Relaxed structures from a DFT study of interstitial Si in Si3N4 (P63/m)

They can include metastable forms and reference structures, such as a clean host or a free molecule. Learned potentials proposed many of the starting structures, and made any amorphous part.

A periodic cell (N96Si73, charge -4), relaxed in HSE06:
169
Lattice="0 -13.173 0 11.4082 -6.5865 0 -3.8027 6.5865 11.6245" pbc="T T T"
Si 11.171 -17.062 0.712
N 8.588 -15.301 0.741
Si 5.392 -14.694 0.722
Si 2.457 -14.32 0.712
Si 10.028 -14.333 0.722
N 5.274 -12.964 0.741
N 8.955 -11.263 0.742
N 1.369 -11.176 0.72
Si 7.397 -10.499 0.722
N 4.822 -8.742 0.742
Si 1.605 -8.116 0.728
Si 9.189 -8.145 0.712
Si 6.224 -7.728 0.728
N 1.428 -6.395 0.742
N 8.992 -6.403 0.72
N 5.159 -4.63 0.742
Si 3.579 -3.922 0.728
N 1.047 -2.188 0.72
N 0.011 -8.767 0.767
N 7.585 -8.784 0.767
N 3.813 -2.216 0.767
N 10.39 -17.59 2.187
Si 7.811 -15.845 2.181
N 6.222 -15.156 2.186
N 2.391 -13.379 2.187
N 10.013 -13.383 2.186
Si 5.191 -12.019 2.181
Si 2.2 -11.654 2.162
Si 9.814 -11.663 2.182
N 3.802 -10.984 2.186
N 6.582 -10.987 2.186
Si 4.02 -9.268 2.178
N 2.436 -8.563 2.191
N 10.037 -8.557 2.187
N 6.195 -6.786 2.191
Si 1.375 -5.437 2.178
Si 8.99 -5.445 2.162
Si 6.015 -5.062 2.178
N -0.003 -4.391 2.186
N 2.777 -4.419 2.191
N 7.61 -4.392 2.186
Si 0.218 -2.669 2.162
N 8.621 -15.347 3.635
Si 5.394 -14.696 3.634
Si 10.028 -14.331 3.634
N 5.218 -12.97 3.635
N 1.376 -11.202 3.628
N 8.978 -11.21 3.635
Si -0.213 -10.506 3.63
Si 7.395 -10.501 3.633
N -0.003 -8.789 3.632
N 4.826 -8.763 3.634
N 7.611 -8.785 3.632
Si 1.588 -8.116 3.633
Si 9.203 -8.109 3.63
Si 6.233 -7.744 3.633
N 1.409 -6.388 3.634
N 9.011 -6.384 3.628
N 5.174 -4.616 3.633
Si 3.588 -3.908 3.633
N 1.022 -2.181 3.628
N 3.801 -2.193 3.632
Si 2.42 -1.152 3.63
Si 5.191 -12.031 5.102
Si 2.214 -11.649 5.083
N 3.81 -10.979 5.078
N 6.588 -10.999 5.076
Si 4.012 -9.259 5.088
N 2.422 -8.57 5.079
N -1.408 -6.796 5.076
N 6.21 -6.795 5.079
Si 1.387 -5.435 5.087
Si 8.979 -5.436 5.083
Si -1.603 -5.07 5.101
Si 6.011 -5.073 5.087
N -0.002 -4.4 5.079
N 2.778 -4.402 5.079
N 7.601 -4.388 5.078
Si 0.216 -2.683 5.083
Si 7.822 -2.666 5.102
N -1.365 -1.974 5.074
N 6.23 -1.973 5.076
N 2.39 -0.199 5.074
N -1.024 2.165 5.075
N 8.652 -15.359 6.543
N 5.191 -12.99 6.543
N 1.358 -11.215 6.521
N 8.975 -11.177 6.543
Si -0.222 -10.51 6.536
N 0.011 -8.803 6.497
N 7.617 -8.766 6.497
N 4.786 -8.712 6.526
Si 1.591 -8.11 6.544
Si 9.212 -8.114 6.536
Si 6.226 -7.745 6.544
N 1.473 -6.379 6.526
N 9.032 -6.393 6.521
N 5.151 -4.677 6.526
Si 3.593 -3.913 6.544
N 1.019 -2.158 6.521
N 3.781 -2.198 6.497
Si 2.42 -1.142 6.536
Si 7.369 -10.474 6.552
Si -1.345 -7.734 6.552
Si 5.385 -1.559 6.552
N 3.745 -10.945 7.948
N 6.413 -10.804 7.911
N -1.152 -6.741 7.911
N 7.605 -4.462 7.947
N 0.061 -4.36 7.948
N 6.148 -2.222 7.912
Si 5.143 -11.986 7.989
Si 3.992 -9.245 7.995
N 2.392 -8.554 8.001
N 6.21 -6.829 8.001
Si 1.41 -5.424 7.995
Si -1.54 -5.05 7.988
Si 6.009 -5.098 7.995
N 2.808 -4.384 8
Si 0.243 -2.652 8
Si 7.807 -2.73 7.989
N -1.347 -1.953 7.977
N 2.363 -0.194 7.977
Si -2.416 1.113 8
Si 2.174 1.532 8
N -1.015 2.14 7.977
Si 7.605 -13.177 9.439
Si 7.391 -10.878 9.444
N 7.597 -8.902 9.445
N -0.097 -8.718 9.444
N 4.771 -8.726 9.446
Si 1.496 -8.099 9.445
Si 6.264 -7.831 9.445
Si -1.706 -7.552 9.443
N 1.469 -6.359 9.446
N 5.169 -4.683 9.446
N -2.192 -4.374 9.444
Si 3.649 -3.836 9.445
N 1.069 -2.148 9.444
N 3.909 -2.147 9.445
Si -2.252 -1.629 9.444
Si 5.722 -1.338 9.444
Si 2.535 -1.14 9.444
N -2.393 0.145 9.444
N 4.88 0.285 9.445
N 1.325 1.996 9.444
Si -0.282 2.761 9.444
N -2.689 4.08 9.445
Si 5.141 -11.986 10.9
N 3.743 -10.944 10.942
Si 3.99 -9.244 10.897
N 2.391 -8.553 10.89
N 6.21 -6.83 10.89
Si 1.41 -5.424 10.897
Si 6.009 -5.1 10.897
Si -1.54 -5.049 10.9
N 7.605 -4.463 10.942
N 0.061 -4.359 10.941
N 2.808 -4.384 10.89
Si 0.243 -2.651 10.888
Si 7.807 -2.732 10.9
N -1.347 -1.954 10.912
N 2.363 -0.194 10.912
Si -2.415 1.112 10.888
Si 2.173 1.532 10.888
N -1.016 2.14 10.912
N 6.413 -10.807 10.977
N -1.155 -6.741 10.976
N 6.149 -2.221 10.977
